Relaxed structures: Pnnm CaCl2(110) on P21/c As2Se3(010)

3 cells of CaCl2(110) on 2 of As2Se3(010), with [1-10] along [100]; the film is strained by −2.3% and −4.0% in the plane and +0.8% along its normal. The learned potential PET-MAD placed the film on the substrate, for up to three pairs of terminations. DFT then relaxed up to 6 Å on each side of the interface, with the rest of the substrate held and the rest of the film rigid, and the same atoms of each slab alone.

The interface (40 As, 30 Ca, 60 Cl and 60 Se atoms), relaxed in r2SCAN+rVV10:
190
Lattice="8.6126 0 0 -0.1093 12.1222 0 0 0 60.48" pbc="T T F"
Se 2.314 10.37 6.911
Se 6.62 10.37 6.911
Se 2.379 4.961 7.067
Se 6.686 4.961 7.067
As 3.853 12.05 7.761
As 8.16 12.05 7.761
As 3.94 3.297 7.903
As 8.246 3.297 7.903
Se 0.331 7.639 7.96
Se 4.638 7.639 7.96
Se 2.532 1.573 8.9
Se 6.838 1.573 8.9
As 1.745 9.346 8.994
As 6.052 9.346 8.994
As 1.745 6.024 9.113
As 6.051 6.024 9.113
Se 0.171 11.004 9.819
Se 4.478 11.004 9.819
Se 0.216 4.325 9.995
Se 4.523 4.325 9.995
Se 4.123 7.921 11.895
Se 8.43 7.921 11.895
Se 4.177 1.185 12.18
Se 8.484 1.185 12.18
As 2.615 6.195 12.743
As 6.922 6.195 12.743
As 2.608 2.859 12.961
As 6.914 2.859 12.961
Se 1.806 10.65 13.008
Se 6.112 10.65 13.008
Se 4.013 4.589 13.968
Se 8.32 4.589 13.968
As 0.4 8.92 14.014
As 4.707 8.92 14.014
As 0.517 0.134 14.233
As 4.823 0.134 14.233
Se 1.97 7.246 14.795
Se 6.276 7.246 14.795
Se 2.025 1.86 15.08
Se 6.331 1.86 15.08
Se 2.172 10.262 16.886
Se 6.478 10.262 16.886
Se 2.227 4.877 17.171
Se 6.534 4.877 17.171
As 3.68 11.988 17.734
As 7.987 11.988 17.734
As 3.797 3.203 17.952
As 8.103 3.203 17.952
Se 0.184 7.533 17.998
Se 4.49 7.533 17.998
Se 2.392 1.472 18.959
Se 6.698 1.472 18.959
As 1.589 9.264 19.005
As 5.895 9.264 19.005
As 1.582 5.927 19.224
As 5.888 5.927 19.224
Se 0.02 10.938 19.786
Se 4.326 10.938 19.786
Se 0.074 4.201 20.071
Se 4.38 4.201 20.071
Se 4.123 7.921 21.877
Se 8.43 7.921 21.877
Se 4.177 1.185 22.162
Se 8.484 1.185 22.162
As 2.615 6.195 22.725
As 6.922 6.195 22.725
As 2.608 2.859 22.943
As 6.914 2.859 22.943
Se 1.806 10.65 22.989
Se 6.112 10.65 22.989
Se 4.013 4.589 23.95
Se 8.32 4.589 23.95
As 0.4 8.92 23.996
As 4.707 8.92 23.996
As 0.517 0.134 24.215
As 4.823 0.134 24.215
Se 1.97 7.246 24.777
Se 6.276 7.246 24.777
Se 2.025 1.86 25.062
Se 6.331 1.86 25.062
Se 2.32 10.248 26.904
Se 6.592 10.261 26.975
Se 2.363 4.906 27.108
Se 6.614 4.866 27.139
As 3.764 12.002 27.791
As 8.121 11.989 27.773
As 3.88 3.208 27.922
As 8.214 3.203 27.874
Se 0.279 7.545 27.998
Se 4.649 7.554 28.096
Se 2.47 1.498 28.964
Se 6.853 1.486 28.955
As 1.717 9.237 29.006
As 6.021 9.297 29.103
As 1.706 5.921 29.18
As 6.037 5.863 29.232
Se 0.222 10.95 29.813
Se 4.427 10.989 29.859
Se 0.229 4.192 29.97
Se 4.441 4.196 30.032
Cl 7.888 7.268 31.989
Cl 6.798 3.089 32.441
Cl 6.705 11.322 32.458
Cl 2.005 9.489 33.009
Cl 2.03 4.96 33.069
Cl 2.293 1.156 33.163
Ca 7.924 5.21 33.698
Ca 7.892 9.253 33.748
Ca 4.106 3.182 33.76
Ca 4.03 11.266 33.776
Ca 8.098 1.171 33.853
Ca 3.105 7.234 34.04
Cl 5.264 5.553 34.252
Cl 5.228 8.921 34.324
Cl 5.511 1.17 34.81
Cl 0.092 7.226 35.47
Cl 8.54 3.255 35.569
Cl 8.489 11.223 35.575
Cl 3.426 3.222 36.498
Cl 3.348 11.193 36.505
Cl 3.302 7.201 36.663
Cl 6.492 1.133 37.884
Cl 6.455 5.174 37.884
Cl 6.419 9.215 37.884
Ca 3.88 1.146 38.31
Ca 8.168 3.169 38.309
Ca 3.843 5.187 38.31
Ca 8.131 7.21 38.309
Ca 3.807 9.228 38.31
Ca 8.095 11.25 38.309
Cl 1.267 1.163 38.733
Cl 1.231 5.203 38.733
Cl 1.195 9.244 38.733
Cl 4.131 3.164 40.112
Cl 4.095 7.205 40.112
Cl 4.058 11.245 40.112
Cl 7.718 3.168 41.021
Cl 7.681 7.209 41.021
Cl 7.645 11.25 41.021
Cl 2.003 1.133 42.399
Cl 1.967 5.174 42.399
Cl 1.931 9.215 42.399
Ca 8.004 1.146 42.825
Ca 3.68 3.169 42.824
Ca 7.968 5.187 42.825
Ca 3.643 7.21 42.824
Ca 7.931 9.228 42.825
Ca 3.607 11.25 42.824
Cl 5.392 1.163 43.248
Cl 5.355 5.203 43.248
Cl 5.319 9.244 43.248
Cl 8.255 3.164 44.628
Cl 8.219 7.205 44.628
Cl 8.183 11.245 44.628
Cl 3.23 3.168 45.536
Cl 3.193 7.209 45.536
Cl 3.157 11.25 45.536
Cl 6.128 1.133 46.914
Cl 6.091 5.174 46.914
Cl 6.055 9.215 46.914
Ca 3.516 1.146 47.341
Ca 7.804 3.169 47.339
Ca 3.479 5.187 47.341
Ca 7.768 7.21 47.339
Ca 3.443 9.228 47.341
Ca 7.731 11.25 47.339
Cl 0.904 1.163 47.763
Cl 0.867 5.203 47.763
Cl 0.831 9.244 47.763
Cl 3.961 3.169 49.089
Cl 3.924 7.21 49.089
Cl 3.888 11.251 49.089
Cl 7.332 3.151 50.088
Cl 7.296 7.192 50.088
Cl 7.259 11.233 50.088
Cl 1.877 1.125 51.241
Cl 1.84 5.166 51.241
Cl 1.804 9.207 51.241
Ca 3.537 3.158 51.732
Ca 3.501 7.198 51.732
Ca 3.464 11.239 51.732
Ca 7.834 1.133 51.944
Ca 7.797 5.174 51.944
Ca 7.761 9.214 51.944
Cl 5.124 1.146 52.638
Cl 5.088 5.187 52.638
Cl 5.051 9.227 52.638
Cl 8.371 3.155 53.561
Cl 8.335 7.196 53.561
Cl 8.298 11.237 53.561

The strained slab of Pnnm CaCl2(110) alone (30 Ca and 60 Cl atoms), relaxed in r2SCAN+rVV10:
90
Lattice="8.6126 0 0 -0.1093 12.1222 0 0 0 34.56" pbc="T T F"
Cl 7.713 3.225 6.508
Cl 7.562 11.185 6.524
Cl 6.798 7.211 6.871
Cl 2.148 1.114 7.424
Cl 2.26 5.372 7.597
Cl 2.241 9.048 7.61
Ca 8.051 1.146 8.127
Ca 8.091 5.181 8.228
Ca 8.07 9.246 8.232
Ca 4.257 7.209 8.329
Ca 3.555 3.169 8.462
Ca 3.558 11.247 8.451
Cl 5.378 1.185 8.764
Cl 5.488 4.912 9.037
Cl 5.471 9.497 9.069
Cl 0.057 3.138 10.011
Cl 8.538 7.216 10.049
Cl -0.032 11.291 10.017
Cl 3.478 7.194 10.99
Cl 3.328 3.135 11.112
Cl 3.26 11.257 11.1
Cl 6.516 1.126 12.375
Cl 6.48 5.167 12.375
Cl 6.443 9.207 12.375
Ca 3.904 1.138 12.801
Ca 8.192 3.161 12.8
Ca 3.868 5.179 12.801
Ca 8.156 7.202 12.8
Ca 3.831 9.22 12.801
Ca 8.119 11.242 12.8
Cl 1.292 1.155 13.224
Cl 1.256 5.196 13.224
Cl 1.219 9.236 13.224
Cl 4.156 3.156 14.604
Cl 4.119 7.197 14.604
Cl 4.083 11.238 14.604
Cl 7.742 3.16 15.512
Cl 7.706 7.201 15.512
Cl 7.669 11.242 15.512
Cl 2.028 1.126 16.89
Cl 1.991 5.167 16.89
Cl 1.955 9.207 16.89
Ca 8.028 1.138 17.316
Ca 3.704 3.161 17.315
Ca 7.992 5.179 17.316
Ca 3.668 7.202 17.315
Ca 7.956 9.22 17.316
Ca 3.631 11.242 17.315
Cl 5.416 1.155 17.739
Cl 5.38 5.196 17.739
Cl 5.344 9.236 17.739
Cl 8.28 3.156 19.119
Cl 8.244 7.197 19.119
Cl 8.207 11.238 19.119
Cl 3.254 3.16 20.027
Cl 3.218 7.201 20.027
Cl 3.181 11.242 20.027
Cl 6.152 1.126 21.405
Cl 6.116 5.167 21.405
Cl 6.08 9.207 21.405
Ca 3.54 1.138 21.832
Ca 7.829 3.161 21.83
Ca 3.504 5.179 21.832
Ca 7.792 7.202 21.83
Ca 3.468 9.22 21.832
Ca 7.756 11.242 21.83
Cl 0.928 1.155 22.254
Cl 0.892 5.196 22.254
Cl 0.855 9.236 22.254
Cl 3.985 3.162 23.58
Cl 3.949 7.202 23.58
Cl 3.912 11.243 23.58
Cl 7.357 3.144 24.579
Cl 7.32 7.185 24.579
Cl 7.284 11.225 24.579
Cl 1.901 1.117 25.731
Cl 1.865 5.158 25.731
Cl 1.828 9.199 25.731
Ca 3.562 3.15 26.223
Ca 3.525 7.191 26.223
Ca 3.489 11.231 26.223
Ca 7.858 1.125 26.435
Ca 7.822 5.166 26.435
Ca 7.785 9.207 26.435
Cl 5.149 1.138 27.129
Cl 5.112 5.179 27.129
Cl 5.076 9.22 27.129
Cl 8.396 3.148 28.052
Cl 8.359 7.189 28.052
Cl 8.323 11.229 28.052
